Relaxed structures from a DFT study of these cases:
- butylsilane adsorbed on amorphous Al2O3 with 7.2 OH per nm²
- the reaction O-H* + SiH3(nBu) → O-SiH2(nBu)* + H2 (SiH3(nBu) = butylsilane) on amorphous Al2O3 with 7.2 OH per nm²
- the reaction SiH3(nBu) → SiH2(nBu)* + H* (SiH3(nBu) = butylsilane) on amorphous Al2O3 with 7.2 OH per nm²

They can include metastable forms and reference structures, such as a clean host or a free molecule. Learned potentials proposed many of the starting structures, and made any amorphous part.

A slab (Al36C4H26O61Si), relaxed in r2SCAN+rVV10 with the first 52 atoms held:
128
Lattice="10.3634 0 0 -0.0736 10.699 0 0 0 35" pbc="T T F"
H 0.559 4.656 6
H 9.607 0.713 6.198
H 5.632 10.403 6.731
O 0.467 5.129 6.828
O 9.748 10.666 6.761
H 9.216 6.821 7.071
O 5.081 10.394 7.52
H 5.85 3.325 7.611
H 1.074 0.032 7.696
O 8.667 6.339 7.703
O 9.895 2.857 7.856
O 7.309 9.059 7.923
O 7.394 1.112 8.008
O 5.21 2.731 8.013
O 2.407 3.369 8.13
Al 9.449 4.684 8.081
Al 1.776 5.05 8.104
O 2.843 6.349 8.106
Al 8.641 10.293 8.097
O 1.708 0.529 8.281
Al 1.059 2.227 8.485
Al 5.694 1.061 8.626
O 7.882 4.029 8.639
O 9.609 8.793 8.656
Al 8.473 2.212 8.85
Al 5.698 9.097 8.78
Al 8.071 7.672 8.858
O 3.776 9.044 9.201
Al 3.864 3.176 9.336
O 0.419 4.942 9.326
O 9.387 0.712 9.424
Al 3.141 7.388 9.432
O 4.031 1.361 9.509
O 6.329 7.542 9.528
Al 2.936 10.63 9.5
O 5.972 10.427 9.972
Al 6.879 4.149 10.114
O 0.801 2.328 10.245
O 5.134 4.168 10.174
Al 10.305 8.272 10.16
O 1.593 7.613 10.329
O 9.011 7.104 10.36
O 7.605 2.534 10.503
O 2.728 4.054 10.619
Al 0.226 0.58 10.739
O 4.096 6.629 10.674
Al 0.954 4.024 10.782
O 1.936 10.629 10.955
O 7.274 5.504 11.122
Al 5.875 6.843 11.183
O 9.971 9.604 11.252
Al 4.009 4.947 11.604
Al 5.879 10.122 11.642
Al 8.893 5.93 11.708
O 10.067 4.555 11.957
Al 8.011 1.815 12.092
Al 1.991 7.28 12.078
O 9.729 1.308 12.211
O 6.367 8.453 12.199
O 4.382 10.548 12.501
O 6.872 0.557 12.583
O 2.477 5.654 12.562
O 5.234 5.973 12.617
O 0.281 7.433 12.669
Al 2.547 10.399 12.683
O 4.493 3.595 12.802
Al 10.102 9.139 12.902
O 2.75 8.532 13.064
O 7.615 3.119 13.178
O 2.298 1.445 13.283
O 8.623 5.928 13.518
O 0.894 10.238 13.527
Al 0.382 1.224 13.728
Al 3.505 2.544 13.794
Al 6.015 3.34 13.796
Al 9.695 4.347 13.833
Al 7.075 8.516 13.878
Al 5.363 0.229 14.041
O 8.823 8.611 13.955
Al 2.255 5.401 14.291
Al 5.145 6.154 14.318
O 0.217 2.891 14.362
O 5.06 1.911 14.497
Al 9.955 7.049 14.457
O 0.556 5.523 14.554
H 1.62 3.341 14.83
O 2.58 3.72 14.788
O 6.497 7.153 14.81
O 6.631 9.996 14.795
O 6.037 4.723 14.915
O 3.5 6.551 14.879
Al 2.856 8.346 14.935
O 3.908 9.97 14.907
O 9.444 0.841 14.98
Al 7.651 5.636 15.115
O 0.994 8.05 15.168
O 8.647 4.16 15.366
Al 8.031 10.67 15.702
Al 9.258 2.52 15.786
O 8.864 6.765 15.948
H 3.921 10.085 15.875
H 2.168 1.161 16.146
H 0.874 8.322 16.087
O 7.617 1.614 16.304
H 8.568 7.609 16.35
O 3.004 8.581 16.696
H 6.961 1.89 16.945
O 8.404 9.419 16.85
H 4.838 3.113 16.96
O 10.207 2.521 17.243
H 4.304 5.459 17.244
H 3.064 7.828 17.282
H 2.366 3.727 17.397
H 6.781 4.681 17.399
H 3.909 0.568 17.641
Si 2.599 1.292 17.565
H 8.969 9.64 17.592
H 10.218 3.329 17.757
C 4.448 3.435 17.934
C 2.961 3.077 18.045
C 4.743 4.924 18.093
H 6.454 6.284 18.096
C 6.237 5.217 18.184
H 1.65 0.585 18.452
H 5.01 2.872 18.691
H 4.24 5.304 18.989
H 2.61 3.255 19.067
H 6.651 4.873 19.135

A slab (Al36C4H26O61Si), relaxed in r2SCAN+rVV10 with the first 52 atoms held:
128
Lattice="10.3634 0 0 -0.0736 10.699 0 0 0 35" pbc="T T F"
H 0.559 4.656 6
H 9.607 0.713 6.198
H 5.632 10.403 6.731
O 0.467 5.129 6.828
O 9.748 10.666 6.761
H 9.216 6.821 7.071
O 5.081 10.394 7.52
H 5.85 3.325 7.611
H 1.074 0.032 7.696
O 8.667 6.339 7.703
O 9.895 2.857 7.856
O 7.309 9.059 7.923
O 7.394 1.112 8.008
O 5.21 2.731 8.013
O 2.407 3.369 8.13
Al 9.449 4.684 8.081
Al 1.776 5.05 8.104
O 2.843 6.349 8.106
Al 8.641 10.293 8.097
O 1.708 0.529 8.281
Al 1.059 2.227 8.485
Al 5.694 1.061 8.626
O 7.882 4.029 8.639
O 9.609 8.793 8.656
Al 8.473 2.212 8.85
Al 5.698 9.097 8.78
Al 8.071 7.672 8.858
O 3.776 9.044 9.201
Al 3.864 3.176 9.336
O 0.419 4.942 9.326
O 9.387 0.712 9.424
Al 3.141 7.388 9.432
O 4.031 1.361 9.509
O 6.329 7.542 9.528
Al 2.936 10.63 9.5
O 5.972 10.427 9.972
Al 6.879 4.149 10.114
O 0.801 2.328 10.245
O 5.134 4.168 10.174
Al 10.305 8.272 10.16
O 1.593 7.613 10.329
O 9.011 7.104 10.36
O 7.605 2.534 10.503
O 2.728 4.054 10.619
Al 0.226 0.58 10.739
O 4.096 6.629 10.674
Al 0.954 4.024 10.782
O 1.936 10.629 10.955
O 7.274 5.504 11.122
Al 5.875 6.843 11.183
O 9.971 9.604 11.252
Al 4.009 4.947 11.604
Al 5.887 10.121 11.639
Al 8.894 5.935 11.702
O 10.054 4.546 11.954
Al 8.016 1.819 12.089
Al 1.984 7.266 12.08
O 9.743 1.326 12.217
O 6.372 8.448 12.189
O 4.387 10.542 12.485
O 6.884 0.558 12.575
O 2.476 5.651 12.569
O 5.233 5.971 12.623
O 0.259 7.412 12.656
Al 2.554 10.398 12.687
O 4.516 3.564 12.762
Al 10.098 9.118 12.898
O 2.724 8.535 13.056
O 7.635 3.126 13.182
O 2.307 1.427 13.324
O 8.608 5.922 13.514
O 0.876 10.225 13.539
Al 0.398 1.204 13.721
Al 3.493 2.587 13.829
Al 6.01 3.336 13.776
Al 9.667 4.355 13.811
Al 7.062 8.499 13.869
Al 5.356 0.236 14.028
O 8.814 8.613 13.96
O 0.305 2.916 14.338
Al 2.265 5.361 14.312
Al 5.121 6.145 14.327
O 5.073 1.912 14.494
O 0.544 5.508 14.538
Al 9.95 7.033 14.461
H 1.235 3.25 14.658
O 2.642 3.75 14.795
O 6.487 7.142 14.805
O 6.625 9.985 14.773
O 9.406 0.925 14.947
O 6.036 4.713 14.92
O 3.485 6.582 14.882
Al 2.838 8.35 14.931
O 3.914 9.963 14.873
Al 7.634 5.627 15.096
O 0.97 8.039 15.167
O 8.646 4.133 15.349
Al 8.04 10.642 15.649
H 3.92 10.065 15.842
Al 9.127 2.505 15.882
O 8.849 6.733 15.945
H 0.797 8.435 16.031
O 7.565 1.544 16.331
H 8.572 7.58 16.354
H 2.752 1.204 16.543
O 2.975 8.688 16.679
O 8.505 9.405 16.777
H 6.856 1.742 16.945
H 4.452 3.682 17.052
H 1.994 3.852 17.227
O 10.068 2.467 17.315
H 2.896 7.976 17.313
H 4.931 0.728 17.442
H 3.306 5.948 17.516
H 0.79 6.062 17.524
H 8.931 9.661 17.597
Si 3.646 1.45 17.704
H 0.051 3.272 17.696
C 3.932 3.286 17.933
C 2.602 4.02 18.121
C 2.731 5.521 18.347
C 1.361 6.186 18.45
H 1.429 7.257 18.662
H 4.588 3.451 18.796
H 3.042 0.855 18.921
H 2.052 3.581 18.964
H 0.778 5.738 19.258
H 3.313 5.709 19.256

A slab (Al36C4H26O61Si), relaxed in r2SCAN+rVV10 with the first 52 atoms held:
128
Lattice="10.3634 0 0 -0.0736 10.699 0 0 0 35" pbc="T T F"
H 0.559 4.656 6
H 9.607 0.713 6.198
H 5.632 10.403 6.731
O 0.467 5.129 6.828
O 9.748 10.666 6.761
H 9.216 6.821 7.071
O 5.081 10.394 7.52
H 5.85 3.325 7.611
H 1.074 0.032 7.696
O 8.667 6.339 7.703
O 9.895 2.857 7.856
O 7.309 9.059 7.923
O 7.394 1.112 8.008
O 5.21 2.731 8.013
O 2.407 3.369 8.13
Al 9.449 4.684 8.081
Al 1.776 5.05 8.104
O 2.843 6.349 8.106
Al 8.641 10.293 8.097
O 1.708 0.529 8.281
Al 1.059 2.227 8.485
Al 5.694 1.061 8.626
O 7.882 4.029 8.639
O 9.609 8.793 8.656
Al 8.473 2.212 8.85
Al 5.698 9.097 8.78
Al 8.071 7.672 8.858
O 3.776 9.044 9.201
Al 3.864 3.176 9.336
O 0.419 4.942 9.326
O 9.387 0.712 9.424
Al 3.141 7.388 9.432
O 4.031 1.361 9.509
O 6.329 7.542 9.528
Al 2.936 10.63 9.5
O 5.972 10.427 9.972
Al 6.879 4.149 10.114
O 0.801 2.328 10.245
O 5.134 4.168 10.174
Al 10.305 8.272 10.16
O 1.593 7.613 10.329
O 9.011 7.104 10.36
O 7.605 2.534 10.503
O 2.728 4.054 10.619
Al 0.226 0.58 10.739
O 4.096 6.629 10.674
Al 0.954 4.024 10.782
O 1.936 10.629 10.955
O 7.274 5.504 11.122
Al 5.875 6.843 11.183
O 9.971 9.604 11.252
Al 4.009 4.947 11.604
Al 5.881 10.122 11.643
Al 8.891 5.929 11.712
O 10.067 4.556 11.957
Al 8.013 1.815 12.09
Al 1.994 7.277 12.079
O 9.731 1.309 12.207
O 6.368 8.451 12.196
O 4.384 10.548 12.505
O 6.875 0.557 12.583
O 2.476 5.649 12.564
O 5.236 5.972 12.616
O 0.286 7.437 12.674
Al 2.549 10.398 12.684
O 4.493 3.597 12.801
Al 10.101 9.141 12.901
O 2.756 8.531 13.062
O 7.62 3.121 13.174
O 2.304 1.441 13.306
O 8.624 5.93 13.524
O 0.896 10.237 13.521
Al 0.381 1.224 13.724
Al 3.51 2.549 13.797
Al 6.021 3.344 13.789
Al 9.69 4.347 13.836
Al 7.076 8.507 13.875
Al 5.365 0.231 14.044
O 8.824 8.618 13.956
Al 2.257 5.394 14.295
Al 5.15 6.152 14.318
O 0.216 2.89 14.361
O 5.067 1.916 14.495
Al 9.962 7.049 14.455
O 0.559 5.519 14.554
H 1.621 3.338 14.84
O 2.583 3.713 14.808
O 6.5 7.15 14.814
O 6.625 9.985 14.79
O 6.036 4.719 14.917
O 3.503 6.549 14.868
Al 2.862 8.34 14.928
O 3.895 9.99 14.913
O 9.449 0.829 14.965
Al 7.654 5.637 15.15
O 1.009 8.048 15.177
O 8.646 4.156 15.368
Al 8.041 10.649 15.683
Al 9.246 2.508 15.782
O 8.884 6.775 15.946
H 3.927 10.038 15.887
H 0.91 8.245 16.117
O 7.617 1.588 16.277
H 8.589 7.617 16.354
O 3.04 8.554 16.696
O 8.405 9.406 16.843
H 6.979 1.858 16.939
H 5.466 3.13 16.855
H 3.814 1.273 16.969
H 3.283 7.801 17.232
O 10.154 2.494 17.256
H 4.577 5.965 17.363
H 6.951 5.588 17.469
H 8.966 9.633 17.587
H -0.014 3.334 17.67
H 3.187 3.424 17.939
C 5.353 3.364 17.919
C 3.795 1.37 18.062
Si 5.636 5.204 18.074
H 1.631 1.326 18.218
H 2.331 10.437 18.334
H 4.653 0.796 18.437
C 3.995 2.845 18.402
H 6.158 2.855 18.468
C 2.499 0.79 18.61
H 3.9 2.988 19.484
H 5.668 5.65 19.49
H 2.478 0.859 19.701

A slab (Al36C4H26O61Si), relaxed in r2SCAN+rVV10 with the first 52 atoms held:
128
Lattice="10.3634 0 0 -0.0736 10.699 0 0 0 35" pbc="T T F"
H 0.559 4.656 6
H 9.607 0.713 6.198
H 5.632 10.403 6.731
O 0.467 5.129 6.828
O 9.748 10.666 6.761
H 9.216 6.821 7.071
O 5.081 10.394 7.52
H 5.85 3.325 7.611
H 1.074 0.032 7.696
O 8.667 6.339 7.703
O 9.895 2.857 7.856
O 7.309 9.059 7.923
O 7.394 1.112 8.008
O 5.21 2.731 8.013
O 2.407 3.369 8.13
Al 9.449 4.684 8.081
Al 1.776 5.05 8.104
O 2.843 6.349 8.106
Al 8.641 10.293 8.097
O 1.708 0.529 8.281
Al 1.059 2.227 8.485
Al 5.694 1.061 8.626
O 7.882 4.029 8.639
O 9.609 8.793 8.656
Al 8.473 2.212 8.85
Al 5.698 9.097 8.78
Al 8.071 7.672 8.858
O 3.776 9.044 9.201
Al 3.864 3.176 9.336
O 0.419 4.942 9.326
O 9.387 0.712 9.424
Al 3.141 7.388 9.432
O 4.031 1.361 9.509
O 6.329 7.542 9.528
Al 2.936 10.63 9.5
O 5.972 10.427 9.972
Al 6.879 4.149 10.114
O 0.801 2.328 10.245
O 5.134 4.168 10.174
Al 10.305 8.272 10.16
O 1.593 7.613 10.329
O 9.011 7.104 10.36
O 7.605 2.534 10.503
O 2.728 4.054 10.619
Al 0.226 0.58 10.739
O 4.096 6.629 10.674
Al 0.954 4.024 10.782
O 1.936 10.629 10.955
O 7.274 5.504 11.122
Al 5.875 6.843 11.183
O 9.971 9.604 11.252
Al 4.009 4.947 11.604
Al 5.888 10.123 11.642
Al 8.893 5.936 11.7
O 10.054 4.547 11.953
Al 8.018 1.816 12.088
Al 1.987 7.268 12.083
O 9.746 1.326 12.219
O 6.371 8.447 12.189
O 4.388 10.53 12.5
O 6.893 0.552 12.574
O 2.474 5.65 12.568
O 5.233 5.972 12.619
O 0.264 7.42 12.66
Al 2.552 10.397 12.687
O 4.51 3.567 12.769
Al 10.097 9.125 12.898
O 2.733 8.532 13.064
O 7.634 3.119 13.185
O 2.303 1.435 13.301
O 8.61 5.929 13.51
O 0.882 10.224 13.536
Al 0.407 1.204 13.722
Al 3.485 2.587 13.832
Al 6.009 3.329 13.777
Al 9.671 4.363 13.808
Al 7.061 8.504 13.868
Al 5.336 0.228 14.047
O 8.812 8.619 13.96
O 0.295 2.916 14.346
Al 2.264 5.356 14.311
Al 5.124 6.141 14.322
O 5.064 1.909 14.495
O 0.544 5.513 14.536
Al 9.953 7.04 14.459
H 1.234 3.25 14.672
O 2.624 3.743 14.8
O 6.486 7.145 14.803
O 6.615 9.985 14.781
O 9.413 0.914 14.949
O 6.046 4.715 14.906
O 3.489 6.567 14.881
Al 2.843 8.337 14.937
O 3.88 9.98 14.905
Al 7.635 5.632 15.089
O 0.972 8.046 15.169
O 8.65 4.143 15.343
Al 8.032 10.652 15.652
Al 9.142 2.51 15.849
O 8.848 6.74 15.943
H 3.867 10.11 15.871
H 2.029 1.222 16.118
H 0.82 8.397 16.055
O 7.57 1.566 16.314
H 8.563 7.585 16.348
O 2.983 8.613 16.693
O 8.475 9.423 16.796
H 6.912 1.81 16.966
H 4.961 2.797 17.079
H 4.552 4.482 17.182
O 10.094 2.511 17.288
H 2.939 7.879 17.305
H 7.022 4.159 17.545
H 3.758 0.645 17.628
Si 2.391 1.255 17.561
H 2.222 3.71 17.559
H 8.986 9.676 17.567
H 10.273 3.356 17.7
C 4.914 3.64 17.782
H 1.486 0.354 18.312
C 2.516 2.978 18.318
C 6.297 3.955 18.338
H 6.689 3.126 18.937
C 3.898 3.335 18.874
H 6.266 4.83 18.991
H 1.764 3.026 19.111
H 4.274 2.521 19.506
H 3.819 4.211 19.53

A slab (Al36C4H26O61Si), relaxed in r2SCAN+rVV10 with the first 52 atoms held:
128
Lattice="10.3634 0 0 -0.0736 10.699 0 0 0 35" pbc="T T F"
H 0.559 4.656 6
H 9.607 0.713 6.198
H 5.632 10.403 6.731
O 0.467 5.129 6.828
O 9.748 10.666 6.761
H 9.216 6.821 7.071
O 5.081 10.394 7.52
H 5.85 3.325 7.611
H 1.074 0.032 7.696
O 8.667 6.339 7.703
O 9.895 2.857 7.856
O 7.309 9.059 7.923
O 7.394 1.112 8.008
O 5.21 2.731 8.013
O 2.407 3.369 8.13
Al 9.449 4.684 8.081
Al 1.776 5.05 8.104
O 2.843 6.349 8.106
Al 8.641 10.293 8.097
O 1.708 0.529 8.281
Al 1.059 2.227 8.485
Al 5.694 1.061 8.626
O 7.882 4.029 8.639
O 9.609 8.793 8.656
Al 8.473 2.212 8.85
Al 5.698 9.097 8.78
Al 8.071 7.672 8.858
O 3.776 9.044 9.201
Al 3.864 3.176 9.336
O 0.419 4.942 9.326
O 9.387 0.712 9.424
Al 3.141 7.388 9.432
O 4.031 1.361 9.509
O 6.329 7.542 9.528
Al 2.936 10.63 9.5
O 5.972 10.427 9.972
Al 6.879 4.149 10.114
O 0.801 2.328 10.245
O 5.134 4.168 10.174
Al 10.305 8.272 10.16
O 1.593 7.613 10.329
O 9.011 7.104 10.36
O 7.605 2.534 10.503
O 2.728 4.054 10.619
Al 0.226 0.58 10.739
O 4.096 6.629 10.674
Al 0.954 4.024 10.782
O 1.936 10.629 10.955
O 7.274 5.504 11.122
Al 5.875 6.843 11.183
O 9.971 9.604 11.252
Al 4.009 4.947 11.604
Al 5.889 10.123 11.643
Al 8.892 5.937 11.703
O 10.05 4.546 11.951
Al 8.022 1.816 12.086
Al 1.986 7.267 12.081
O 9.748 1.322 12.222
O 6.373 8.449 12.196
O 4.39 10.535 12.501
O 6.892 0.556 12.574
O 2.473 5.649 12.564
O 5.232 5.971 12.619
O 0.261 7.416 12.658
Al 2.553 10.394 12.685
O 4.519 3.559 12.758
Al 10.096 9.121 12.898
O 2.731 8.532 13.061
O 7.65 3.123 13.184
O 2.309 1.427 13.31
O 8.603 5.924 13.516
O 0.881 10.221 13.536
Al 0.408 1.2 13.724
Al 3.494 2.584 13.824
Al 6.017 3.33 13.767
Al 9.655 4.354 13.805
Al 7.063 8.504 13.878
Al 5.345 0.227 14.048
O 8.814 8.615 13.962
O 0.297 2.915 14.336
Al 2.26 5.355 14.304
Al 5.125 6.14 14.321
O 5.075 1.909 14.496
O 0.54 5.504 14.531
Al 9.952 7.032 14.458
H 1.23 3.25 14.658
O 2.635 3.744 14.787
O 6.483 7.145 14.814
O 6.63 9.996 14.787
O 6.043 4.71 14.898
O 3.487 6.566 14.874
Al 2.844 8.333 14.935
O 3.908 9.956 14.907
O 9.428 0.918 14.969
Al 7.633 5.63 15.11
O 0.975 8.038 15.164
O 8.649 4.137 15.355
Al 8.046 10.654 15.668
Al 9.173 2.517 15.873
O 8.856 6.739 15.946
H 3.908 10.071 15.876
H 0.827 8.374 16.057
H 2.151 1.098 16.174
O 7.61 1.565 16.368
H 8.573 7.585 16.352
O 2.972 8.605 16.696
O 8.483 9.411 16.8
H 6.903 1.809 16.968
H 4.87 3.101 16.95
H 4.316 5.445 17.191
O 10.182 2.549 17.273
H 2.413 3.693 17.29
H 2.978 7.858 17.294
H 6.797 4.69 17.388
H 3.949 0.564 17.635
Si 2.631 1.275 17.572
H 8.959 9.656 17.595
H 0.002 3.4 17.67
C 4.464 3.435 17.915
C 2.976 3.077 17.996
C 4.749 4.927 18.054
H 6.45 6.3 18.062
C 6.24 5.232 18.16
H 1.71 0.588 18.506
H 5.014 2.887 18.692
H 4.232 5.319 18.937
H 2.592 3.297 18.998
H 6.645 4.901 19.119

A slab (Al36C4H26O61Si), relaxed in r2SCAN+rVV10 with the first 52 atoms held:
128
Lattice="10.3634 0 0 -0.0736 10.699 0 0 0 35" pbc="T T F"
H 0.559 4.656 6
H 9.607 0.713 6.198
H 5.632 10.403 6.731
O 0.467 5.129 6.828
O 9.748 10.666 6.761
H 9.216 6.821 7.071
O 5.081 10.394 7.52
H 5.85 3.325 7.611
H 1.074 0.032 7.696
O 8.667 6.339 7.703
O 9.895 2.857 7.856
O 7.309 9.059 7.923
O 7.394 1.112 8.008
O 5.21 2.731 8.013
O 2.407 3.369 8.13
Al 9.449 4.684 8.081
Al 1.776 5.05 8.104
O 2.843 6.349 8.106
Al 8.641 10.293 8.097
O 1.708 0.529 8.281
Al 1.059 2.227 8.485
Al 5.694 1.061 8.626
O 7.882 4.029 8.639
O 9.609 8.793 8.656
Al 8.473 2.212 8.85
Al 5.698 9.097 8.78
Al 8.071 7.672 8.858
O 3.776 9.044 9.201
Al 3.864 3.176 9.336
O 0.419 4.942 9.326
O 9.387 0.712 9.424
Al 3.141 7.388 9.432
O 4.031 1.361 9.509
O 6.329 7.542 9.528
Al 2.936 10.63 9.5
O 5.972 10.427 9.972
Al 6.879 4.149 10.114
O 0.801 2.328 10.245
O 5.134 4.168 10.174
Al 10.305 8.272 10.16
O 1.593 7.613 10.329
O 9.011 7.104 10.36
O 7.605 2.534 10.503
O 2.728 4.054 10.619
Al 0.226 0.58 10.739
O 4.096 6.629 10.674
Al 0.954 4.024 10.782
O 1.936 10.629 10.955
O 7.274 5.504 11.122
Al 5.875 6.843 11.183
O 9.971 9.604 11.252
Al 4.009 4.947 11.604
Al 5.892 10.119 11.642
Al 8.889 5.938 11.711
O 10.05 4.547 11.952
Al 8.023 1.816 12.085
Al 1.987 7.267 12.081
O 9.748 1.324 12.215
O 6.374 8.445 12.197
O 4.391 10.529 12.499
O 6.89 0.557 12.575
O 2.476 5.649 12.563
O 5.233 5.972 12.618
O 0.261 7.417 12.657
Al 2.554 10.392 12.689
O 4.523 3.558 12.751
Al 10.094 9.121 12.897
O 2.733 8.531 13.064
O 7.658 3.124 13.184
O 2.312 1.423 13.328
O 8.601 5.925 13.529
O 0.878 10.222 13.535
Al 0.402 1.202 13.717
Al 3.501 2.587 13.819
Al 6.024 3.333 13.761
Al 9.647 4.355 13.81
Al 7.063 8.49 13.88
Al 5.349 0.229 14.04
O 8.813 8.624 13.964
O 0.298 2.914 14.336
Al 2.265 5.35 14.303
Al 5.132 6.135 14.32
O 5.082 1.911 14.487
O 0.546 5.501 14.528
Al 9.958 7.028 14.452
H 1.229 3.249 14.653
O 2.643 3.741 14.789
O 6.483 7.141 14.83
O 6.62 9.983 14.783
O 9.412 0.918 14.944
O 6.039 4.703 14.895
O 3.491 6.562 14.875
Al 2.85 8.331 14.938
O 3.891 9.98 14.907
Al 7.633 5.625 15.176
O 0.984 8.039 15.166
O 8.657 4.131 15.363
Al 8.044 10.644 15.647
Al 9.158 2.505 15.876
O 8.889 6.76 15.941
H 3.888 10.08 15.875
H 0.785 8.44 16.021
O 7.592 1.55 16.347
H 8.609 7.602 16.355
H 3.505 1.412 16.613
O 3.025 8.611 16.693
O 8.503 9.418 16.791
H 6.902 1.79 16.966
H 4.972 3.395 16.97
H 7.096 5.352 17.213
O 10.12 2.463 17.298
H 2.485 3.559 17.295
H 3.996 5.615 17.273
H 2.877 7.896 17.31
H 2.099 1.136 17.645
C 3.112 1.539 17.626
H 0.161 3.262 17.631
H 8.919 9.688 17.611
C 4.521 3.628 17.942
C 3.125 3.015 17.996
C 4.511 5.151 18.122
H 6.234 7.377 18.184
H 3.732 0.943 18.302
Si 6.212 5.899 18.292
H 5.152 3.158 18.71
H 2.704 3.156 18.998
H 3.937 5.422 19.016
H 6.866 5.472 19.555

A slab (Al36H14O61), relaxed in r2SCAN+rVV10 with the first 52 atoms held:
111
Lattice="10.3634 0 0 -0.0736 10.699 0 0 0 35" pbc="T T F"
H 0.559 4.656 6
H 9.607 0.713 6.198
H 5.632 10.403 6.731
O 0.467 5.129 6.828
O 9.748 10.666 6.761
H 9.216 6.821 7.071
O 5.081 10.394 7.52
H 5.85 3.325 7.611
H 1.074 0.032 7.696
O 8.667 6.339 7.703
O 9.895 2.857 7.856
O 7.309 9.059 7.923
O 7.394 1.112 8.008
O 5.21 2.731 8.013
O 2.407 3.369 8.13
Al 9.449 4.684 8.081
Al 1.776 5.05 8.104
O 2.843 6.349 8.106
Al 8.641 10.293 8.097
O 1.708 0.529 8.281
Al 1.059 2.227 8.485
Al 5.694 1.061 8.626
O 7.882 4.029 8.639
O 9.609 8.793 8.656
Al 8.473 2.212 8.85
Al 5.698 9.097 8.78
Al 8.071 7.672 8.858
O 3.776 9.044 9.201
Al 3.864 3.176 9.336
O 0.419 4.942 9.326
O 9.387 0.712 9.424
Al 3.141 7.388 9.432
O 4.031 1.361 9.509
O 6.329 7.542 9.528
Al 2.936 10.63 9.5
O 5.972 10.427 9.972
Al 6.879 4.149 10.114
O 0.801 2.328 10.245
O 5.134 4.168 10.174
Al 10.305 8.272 10.16
O 1.593 7.613 10.329
O 9.011 7.104 10.36
O 7.605 2.534 10.503
O 2.728 4.054 10.619
Al 0.226 0.58 10.739
O 4.096 6.629 10.674
Al 0.954 4.024 10.782
O 1.936 10.629 10.955
O 7.274 5.504 11.122
Al 5.875 6.843 11.183
O 9.971 9.604 11.252
Al 4.009 4.947 11.604
Al 5.877 10.121 11.641
Al 8.893 5.928 11.705
O 10.069 4.555 11.958
Al 8.005 1.817 12.093
Al 1.992 7.278 12.08
O 9.727 1.315 12.201
O 6.366 8.452 12.194
O 4.379 10.545 12.5
O 6.87 0.554 12.584
O 2.478 5.652 12.567
O 5.235 5.974 12.619
O 0.283 7.435 12.672
Al 2.546 10.4 12.686
O 4.49 3.604 12.811
Al 10.099 9.139 12.902
O 2.75 8.531 13.067
O 7.602 3.119 13.176
O 2.298 1.443 13.297
O 8.628 5.929 13.514
O 0.889 10.24 13.525
Al 0.372 1.226 13.716
Al 3.503 2.549 13.798
Al 6.011 3.342 13.811
Al 9.705 4.35 13.834
Al 7.072 8.515 13.872
Al 5.358 0.234 14.038
O 8.82 8.613 13.954
Al 2.26 5.395 14.297
Al 5.145 6.153 14.322
O 0.223 2.89 14.362
O 5.055 1.912 14.497
Al 9.957 7.052 14.458
O 0.561 5.527 14.555
H 1.613 3.337 14.828
O 2.576 3.713 14.804
O 6.5 7.151 14.803
O 6.617 9.989 14.792
O 9.412 0.843 14.933
O 6.039 4.726 14.933
O 3.501 6.551 14.884
Al 2.854 8.346 14.935
O 3.884 10 14.907
Al 7.656 5.632 15.101
O 0.994 8.054 15.177
O 8.651 4.157 15.355
Al 8.026 10.664 15.685
Al 9.244 2.51 15.779
O 8.861 6.762 15.945
H 3.904 10.068 15.878
H 0.857 8.349 16.086
O 7.606 1.603 16.298
H 8.564 7.606 16.346
O 3.035 8.598 16.69
O 8.413 9.42 16.835
H 7.069 1.85 17.05
O 10.146 2.431 17.25
H 3.083 7.851 17.285
H 0.142 3.228 17.635
H 8.963 9.652 17.585
